Relaxed surfaces of MgWSn2O6 (R3)

Miller indices refer to the conventional cell with roughly a = 5.2 Å, c = 20.7 Å. A slab's termination, or an adsorbate's site, needn't be the most stable one. Unless it was free, the lattice is the bulk crystal's, which may come from another functional.

A (0001) slab (2 Mg, 12 O, 4 Sn and 2 W atoms), relaxed in r2SCAN with the first 8 atoms held:
20
Lattice="5.1284 0 0 -2.5642 4.4413 0 0 0 26.3966" pbc="T T F"
O 0.818 1.594 10.659
O -1.593 2.935 10.659
O 0.774 4.353 10.659
Sn 0 0 11.798
Sn 0 2.961 14.599
O 1.75 0.114 15.74
O 4.154 1.458 15.74
O 1.788 2.869 15.74
Sn 0 0 7.37
O -0.815 1.594 8.511
O 1.591 2.938 8.511
O -0.776 4.35 8.511
Mg 2.564 1.48 9.583
W 0 2.961 9.586
Mg 0 0 16.809
W 2.564 1.48 16.816
O 3.381 0.113 17.888
O 0.972 1.456 17.888
O 3.34 2.872 17.888
Sn 0 2.961 19.029
